Relaxed structures: AgMg(110) on Sc2O3(110) (bixbyite structure)

The metal film is strained to fit the substrate, and the learned potential PET-MAD placed it. DFT then relaxed the substrate's upper half and the film's two nearest planes, with the rest of the film rigid.

The strained film alone (36 Ag and 36 Mg atoms), relaxed in r2SCAN+rVV10:
72
Lattice="5.6656 8.0123 0 -11.3311 8.0123 0 0 0 32.9666" pbc="T T F"
Mg -9.044 6.723 20.349
Mg 0.418 4.048 20.364
Mg -2.751 4.933 20.357
Mg -5.901 5.827 20.352
Mg 4.815 7.618 20.358
Mg 1.662 8.512 20.368
Mg -1.483 9.383 20.359
Mg -4.614 10.288 20.36
Mg -7.772 11.178 20.364
Ag -1.779 2.277 20.574
Ag 2.609 5.843 20.575
Ag -0.537 6.716 20.563
Ag -3.686 7.608 20.573
Ag -6.826 8.504 20.565
Ag -9.976 9.4 20.573
Ag 0.697 11.175 20.569
Ag -2.424 12.056 20.57
Ag -5.574 12.957 20.574
Ag -4.311 5.384 22.747
Ag -7.467 6.275 22.731
Ag 3.239 8.057 22.744
Ag 0.089 8.949 22.748
Ag -3.058 9.837 22.738
Ag -6.206 10.729 22.736
Ag -4.943 15.179 22.742
Mg -0.22 1.827 22.812
Mg -3.376 2.71 22.802
Ag 1.978 3.603 22.758
Ag -1.186 4.498 22.754
Mg 1.03 6.274 22.809
Mg -2.115 7.17 22.814
Mg -5.261 8.056 22.809
Mg -8.403 8.943 22.808
Mg -0.856 11.621 22.812
Mg -4 12.507 22.809
Mg -7.148 13.4 22.81
Ag -1.798 2.266 25.102
Mg 0.405 4.047 25.101
Mg -2.743 4.937 25.101
Mg -5.89 5.827 25.101
Ag 2.608 5.827 25.102
Mg -9.038 6.717 25.101
Ag -0.539 6.717 25.102
Ag -3.687 7.608 25.102
Mg 4.811 7.608 25.101
Ag -6.834 8.498 25.102
Mg 1.664 8.498 25.101
Ag -9.982 9.388 25.102
Mg -1.484 9.388 25.101
Mg -4.631 10.278 25.101
Mg -7.779 11.169 25.101
Ag 0.72 11.169 25.102
Ag -2.428 12.059 25.102
Ag -5.575 12.949 25.102
Mg -0.225 1.821 27.426
Mg -3.372 2.711 27.426
Ag 1.979 3.601 27.426
Ag -1.169 4.492 27.426
Ag -4.316 5.382 27.426
Ag -7.464 6.272 27.426
Mg 1.034 6.272 27.426
Mg -2.113 7.162 27.426
Mg -5.261 8.053 27.426
Ag 3.238 8.053 27.426
Mg -8.408 8.943 27.426
Ag 0.09 8.943 27.426
Ag -3.057 9.833 27.426
Ag -6.205 10.723 27.426
Mg -0.854 11.614 27.426
Mg -4.002 12.504 27.426
Mg -7.149 13.394 27.426
Ag -4.946 15.175 27.426

The substrate's slab alone (96 O and 64 Sc atoms), relaxed in r2SCAN+rVV10:
160
Lattice="5.6656 8.0123 0 -11.3311 8.0123 0 0 0 32.9666" pbc="T T F"
O -3.72 6.732 5.508
O -5.975 9.213 5.5
O 2.523 9.213 5.5
O -6.553 14.744 5.508
Sc 1.056 5.086 5.617
O -8.065 7.026 5.58
O 0.433 7.026 5.58
Sc -1.777 13.098 5.617
O 2.112 3.327 5.669
O -0.721 11.339 5.669
O -0.839 4.728 5.83
Sc -1.653 6.725 5.796
Sc -7.3 10.675 5.794
Sc 1.199 10.674 5.794
O -3.671 12.741 5.83
Sc -4.486 14.737 5.796
O -10.475 8.684 5.874
O -1.977 8.684 5.874
Sc -4.054 8.734 5.96
Sc 4.444 8.734 5.96
O -3.653 3.979 7
Sc -6.903 7.855 7.01
Sc 1.595 7.855 7.01
O -6.486 11.991 7
Sc 1.361 2.012 7.245
O -6.36 5.746 7.156
O 2.139 5.746 7.156
Sc -1.472 10.024 7.245
O -0.69 2.316 7.304
Sc -4.261 5.977 7.326
O -3.523 10.328 7.304
Sc -7.094 13.989 7.326
O -7.857 9.677 7.42
O 0.641 9.677 7.42
Sc -1.625 4.112 7.621
Sc -4.458 12.124 7.621
O -2.196 6.198 7.683
O -4.843 7.965 7.674
O 3.655 7.965 7.674
O -5.028 14.211 7.683
O -7.677 7.304 8.915
O 0.821 7.304 8.915
O -10.514 8.743 8.933
O -2.015 8.743 8.933
Sc -7.31 11.159 8.887
Sc 1.189 11.159 8.887
O 1.894 3.238 8.996
O -0.939 11.25 8.996
Sc -1.202 1.279 9.107
Sc -6.884 5.287 9.134
Sc 1.614 5.287 9.134
Sc -4.035 9.291 9.107
O -0.41 4.862 9.195
O -3.243 12.874 9.195
O -2.437 3.002 9.269
O -4.722 5.174 9.267
O -5.269 11.015 9.269
O -7.555 13.187 9.267
Sc -9.705 6.878 9.362
Sc -1.206 6.878 9.362
O -4.995 8.108 10.507
O 3.503 8.108 10.507
Sc -9.721 9.876 10.559
Sc -1.223 9.876 10.559
O -7.57 10.054 10.587
O 0.928 10.054 10.587
Sc -1.422 4.009 10.836
O -2.42 5.863 10.77
Sc -7.082 8.01 10.808
Sc 1.416 8.01 10.808
Sc -4.255 12.021 10.836
O -5.253 13.876 10.77
O -0.412 2.149 10.91
O -3.245 10.161 10.91
O -6.601 5.97 11.083
O 1.897 5.97 11.083
Sc -4.452 6.153 11.085
Sc 4.046 6.153 11.085
O -9.168 7.912 11.157
O -0.669 7.912 11.157
Sc -1.623 1.147 12.319
Sc -4.455 9.16 12.319
O 1.894 2.821 12.402
O -0.41 4.99 12.41
O -0.939 10.833 12.402
O -3.243 13.002 12.41
O -2.429 3.14 12.473
O -5.262 11.152 12.473
Sc -1.62 6.715 12.57
Sc -7.292 10.733 12.59
Sc 1.207 10.733 12.59
Sc -4.453 14.728 12.57
O -4.739 4.774 12.662
O -3.655 7.283 12.732
O 4.844 7.283 12.732
O -6.488 8.734 12.72
O 2.011 8.734 12.72
O -7.571 12.787 12.662
Sc -6.884 4.873 12.848
Sc 1.614 4.873 12.848
O -0.678 1.776 14.045
O -9.3 7.996 13.977
O -0.802 7.995 13.977
O -3.511 9.788 14.045
Sc -1.214 3.85 14.051
Sc -4.047 11.862 14.051
Sc 1.414 2.002 14.259
Sc -4.259 6.008 14.293
Sc 4.239 6.008 14.293
O -6.333 6.34 14.259
O 2.166 6.34 14.259
Sc -1.419 10.014 14.259
O -2.172 5.66 14.366
O -5.005 13.672 14.366
Sc -7.302 8.164 14.513
Sc 1.196 8.164 14.513
O -7.841 10.243 14.574
O 0.657 10.243 14.574
O 0.822 4.009 14.651
O -2.011 12.021 14.651
Sc -1.652 7.105 15.805
Sc -4.485 15.118 15.805
O -2.044 3.248 15.867
O -4.857 4.715 15.919
O -3.761 7.242 15.9
O 4.737 7.241 15.9
O -4.877 11.261 15.867
O -7.69 12.728 15.919
Sc -1.217 1.267 16.063
Sc -6.862 5.294 16.142
Sc 1.636 5.294 16.142
O -10.402 9.21 16.133
O -1.903 9.21 16.133
Sc -4.05 9.279 16.063
O -8.081 7.011 16.218
O 0.417 7.011 16.218
O -6.116 8.893 16.156
O 2.382 8.893 16.156
Sc -6.947 10.852 16.459
Sc 1.552 10.852 16.459
O 0.706 4.085 17.477
Sc -4.012 5.781 17.463
O -1.918 5.99 17.459
O -2.127 12.097 17.477
Sc -6.845 13.793 17.463
O -4.751 14.003 17.459
Sc -1.465 3.984 17.646
Sc -7.094 7.987 17.609
Sc 1.405 7.986 17.609
Sc -4.298 11.997 17.646
Sc 1.151 2.216 17.805
O -5.894 6.429 17.837
O 2.604 6.429 17.837
O -8.177 9.72 17.816
O 0.322 9.72 17.816
Sc -1.681 10.229 17.805
O -0.846 1.957 17.983
O -3.678 9.97 17.983
O -3.442 3.921 18.063
O -6.275 11.934 18.063

The strained film alone (36 Ag and 36 Mg atoms), relaxed in r2SCAN+rVV10:
72
Lattice="5.6656 8.0123 0 -11.3311 8.0123 0 0 0 32.9666" pbc="T T F"
Mg 0.016 3.691 20.096
Mg -3.131 4.581 20.096
Mg -6.279 5.471 20.096
Mg 4.423 7.252 20.096
Mg 1.275 8.142 20.096
Mg -1.872 9.032 20.096
Mg -5.02 9.923 20.096
Mg -8.167 10.813 20.096
Mg -3.761 14.374 20.096
Ag -2.186 1.911 20.361
Ag 2.221 5.472 20.361
Ag -0.927 6.362 20.361
Ag -4.075 7.253 20.361
Ag -7.222 8.143 20.361
Ag -10.37 9.033 20.361
Ag 0.332 10.814 20.361
Ag -2.816 11.704 20.361
Ag -5.963 12.594 20.361
Ag 1.586 3.24 22.48
Ag -1.561 4.131 22.48
Ag -4.709 5.021 22.48
Ag -7.856 5.911 22.48
Ag 2.845 7.692 22.48
Ag -0.302 8.582 22.48
Ag -3.45 9.472 22.48
Ag -6.597 10.362 22.48
Ag -5.338 14.814 22.48
Mg -0.615 1.459 22.605
Mg 0.644 5.911 22.605
Mg -2.503 6.801 22.605
Mg -5.651 7.691 22.605
Mg -8.798 8.581 22.605
Mg 1.903 10.362 22.605
Mg -1.244 11.252 22.605
Mg -4.392 12.142 22.605
Mg -7.539 13.033 22.605
Ag -2.189 1.907 24.893
Mg 0.014 3.687 24.893
Mg -3.134 4.577 24.893
Mg -6.281 5.468 24.893
Ag 2.217 5.468 24.893
Ag -0.93 6.358 24.893
Ag -4.078 7.248 24.893
Mg 4.421 7.248 24.893
Ag -7.225 8.138 24.893
Mg 1.273 8.138 24.893
Ag -10.373 9.029 24.893
Mg -1.874 9.029 24.893
Mg -5.022 9.919 24.893
Mg -8.17 10.809 24.893
Ag 0.329 10.809 24.893
Ag -2.819 11.7 24.893
Ag -5.966 12.59 24.893
Mg -3.763 14.37 24.893
Mg -0.615 1.462 27.218
Ag 1.588 3.242 27.218
Ag -1.56 4.132 27.218
Ag -4.707 5.023 27.218
Ag -7.855 5.913 27.218
Mg 0.644 5.913 27.218
Mg -2.504 6.803 27.218
Mg -5.652 7.693 27.218
Ag 2.847 7.693 27.218
Mg -8.799 8.584 27.218
Ag -0.301 8.584 27.218
Ag -3.448 9.474 27.218
Ag -6.596 10.364 27.218
Mg 1.903 10.364 27.218
Mg -1.245 11.254 27.218
Mg -4.392 12.145 27.218
Mg -7.54 13.035 27.218
Ag -5.337 14.815 27.218
